Relaxed surfaces of KNb2O5 (Cmcm)

Miller indices refer to the conventional cell with roughly a = 4.0 Å, b = 27.9 Å, c = 4.0 Å. A slab's termination, or an adsorbate's site, needn't be the most stable one. Unless it was free, the lattice is the bulk crystal's, which may come from another functional.

A (010) slab (2 K, 4 Nb and 10 O atoms, net moment 1.7 μB), relaxed in r2SCAN with the first 6 atoms held:
16
Lattice="3.8933 0 0 0 3.9506 0 0 0 27.5988" pbc="T T F"
O 1.947 0.988 12.107
Nb 0 0.988 12.504
O 0 2.963 13.06
O 0 0.988 14.539
Nb 0 2.963 15.095
O 1.947 2.963 15.492
K 0 2.963 7.796
O 1.947 0.988 7.987
Nb 1.947 0.988 9.813
O 1.947 2.963 9.888
O 0 0.988 10.328
O 0 2.963 17.27
O 1.947 0.988 17.711
Nb 1.947 2.963 17.786
O 1.947 2.963 19.612
K 0 0.988 19.803
